Relaxed surfaces of AlIr2O6 (Pbcn)

Miller indices refer to the conventional cell with roughly a = 13.3 Å, b = 5.5 Å, c = 4.9 Å. A slab's termination, or an adsorbate's site, needn't be the most stable one. Unless it was free, the lattice is the bulk crystal's, which may come from another functional.

A (100) slab (4 Al, 8 Ir and 24 O atoms, net moment 2.2 μB), relaxed in r2SCAN with the first 14 atoms held:
36
Lattice="5.0824 0 0 0 5.4715 0 0 0 27.2441" pbc="T T F"
O 2.088 2.101 11.429
O 4.637 3.363 11.427
Ir 3.774 1.933 12.475
Ir 1.231 3.529 12.477
O 0.412 2.057 13.498
O 2.96 3.407 13.481
O 2.922 0.626 13.622
O 0.38 4.842 13.623
Al 1.271 0.734 14.589
Al 3.812 4.739 14.589
O 4.701 0.626 15.557
O 2.161 4.842 15.556
O 2.129 2.057 15.681
O 4.664 3.407 15.698
O 5.007 2.802 7.173
Al 1.049 3.459 8.342
Al 3.925 2.117 8.39
O 2.776 3.431 8.743
O 2.937 0.739 9.066
O 0.341 4.93 9.072
O 0.343 2.194 9.41
Ir 3.744 4.699 10.18
Ir 1.244 0.763 10.29
O 2.075 4.767 11.241
O 4.64 0.565 11.306
Ir 3.864 1.933 16.69
Ir 1.314 3.528 16.706
O 0.395 2.137 17.825
O 3.002 3.357 17.764
O 2.989 0.666 17.915
O 0.52 4.829 17.919
Ir 3.846 4.732 18.895
Ir 1.333 0.843 19.091
O 2.24 4.867 19.926
O 4.795 0.419 20.04
O 1.841 2.165 20.121

A (211) slab (16 Al, 32 Ir and 96 O atoms, net moment 9.5 μB), relaxed in r2SCAN:
144
Lattice="7.4678 0 0 -0.5499 14.9172 0 0 0 28.0552" pbc="T T F"
O 3.848 10.223 7.193
O 4.157 7.42 7.412
O 2.983 4.979 7.529
O 1.083 9.39 7.679
Ir 2.859 8.693 7.775
O 1.384 7.071 8.07
O 0.159 4.41 8.23
Ir 4.557 5.775 8.308
Al 5.164 10.776 8.27
Ir -0.137 8.19 8.506
O 0.583 1.945 8.579
O 6.597 11.755 8.594
O 6.429 14.463 8.62
O 4.996 3.915 8.943
Ir 1.667 5.262 8.895
O 5.698 9.234 8.926
Al 6.613 3.009 9.017
O 6.197 6.586 9.106
O 5.318 1.618 9.22
O 3.707 13.807 9.166
Ir 1.105 0.374 9.402
Al 3.857 2.637 9.745
O 2.994 8.816 9.694
O 4.164 11.128 9.687
O 3.294 6.097 9.76
O 2.274 3.647 9.868
Ir 2.704 12.374 9.851
O 1.01 13.398 9.901
Ir 5.134 14.742 9.967
O 2.759 1.133 10.105
O 1.395 10.856 10.268
O 0.289 8.228 10.383
Ir -0.261 11.922 10.416
Al 4.612 9.472 10.524
O 0.736 5.569 10.659
O 6.994 3.213 10.772
O 7.325 0.517 10.872
O 5.647 13.062 10.879
Ir 6.643 6.704 11.023
O 5.009 7.788 11.201
Al 1.785 9.145 11.157
O 6.172 10.367 11.185
O 4.181 2.624 11.507
O 5.349 5.255 11.478
Ir 1.193 3.88 11.569
O 4.635 0.034 11.683
Ir 3.73 6.346 11.698
O 3.013 12.503 11.779
O 3.38 9.792 11.876
O 2.195 7.493 12.045
Al 3.129 1.147 12.06
O 1.531 2.105 12.292
Ir 5.744 3.506 12.29
O 0.229 12.009 12.345
O 2.716 4.779 12.364
O 1.359 14.669 12.483
Ir 4.644 13.296 12.581
O 0.738 9.303 12.724
Al 0.333 0.728 12.806
O 6.996 6.95 12.919
O 6.257 1.817 13.141
O -0.088 4.227 13.061
Ir 6.666 10.44 13.064
Ir 1.729 12.919 13.22
O 5.037 11.51 13.299
O 6.179 14.177 13.393
O 4.237 6.424 13.594
Al 1.131 7.676 13.632
O 5.401 8.963 13.61
Ir 3.762 10.042 13.768
O 3.539 1.331 13.943
O 4.706 3.723 13.96
O 2.208 11.197 14.079
O 3.369 13.586 14.102
Ir 3.16 4.877 14.269
O 1.524 5.953 14.422
Al 5.792 7.246 14.398
O 2.685 8.499 14.448
O 0.742 0.75 14.652
O 1.884 3.412 14.747
Ir 5.182 2.01 14.822
O 0.657 13.117 14.907
Ir 0.258 4.48 14.978
O 7.007 10.7 14.976
O -0.071 7.968 15.102
Al 6.576 14.195 15.233
O 6.183 5.619 15.306
Ir 2.264 1.629 15.468
O 5.556 0.258 15.566
O 6.695 2.912 15.696
O 4.205 10.147 15.672
Ir 1.175 11.423 15.749
O 5.378 12.821 15.754
O 4.729 7.43 15.987
Al 3.781 13.789 15.992
O 3.538 5.125 16.166
O 3.902 2.414 16.268
Ir 3.192 8.576 16.343
O 2.281 14.902 16.372
Ir 5.722 11.048 16.465
O 2.733 12.306 16.538
O 1.569 9.666 16.554
O 1.916 7.13 16.837
O 0.748 4.561 16.858
Al 5.13 5.783 16.868
Ir 0.279 8.217 17
O 1.259 1.854 17.17
O -0.429 14.393 17.174
O -0.075 11.709 17.265
O 6.189 9.359 17.374
Al 2.311 5.447 17.517
Ir 7.181 3.007 17.633
O 6.634 6.697 17.644
O 5.537 4.065 17.756
O 4.146 13.789 17.942
Ir 1.759 0.179 18.089
O 5.892 1.526 18.164
Ir 4.214 2.553 18.179
O 4.637 11.269 18.169
O 3.928 6.109 18.345
O 3.623 8.847 18.266
Al 3.054 12.281 18.3
O 2.735 3.787 18.357
Ir 5.797 14.555 18.639
O 1.595 13.306 18.828
O 3.209 1.12 18.895
O 0.707 8.34 18.919
Al 0.304 11.912 19.023
O 1.2 5.688 19.12
Ir 5.25 9.658 19.133
O 1.914 11.001 19.1
O 0.486 0.464 19.441
O 6.339 12.986 19.446
O 0.301 3.162 19.458
Ir 7.035 6.725 19.519
Ir 2.353 9.133 19.73
Al 1.738 4.141 19.772
O 6.726 10.533 19.816
O 5.531 7.853 19.953
Ir 4.048 6.222 20.266
O 5.83 5.529 20.368
O 3.922 9.901 20.52
O 2.731 7.488 20.618
O 3.055 4.697 20.847
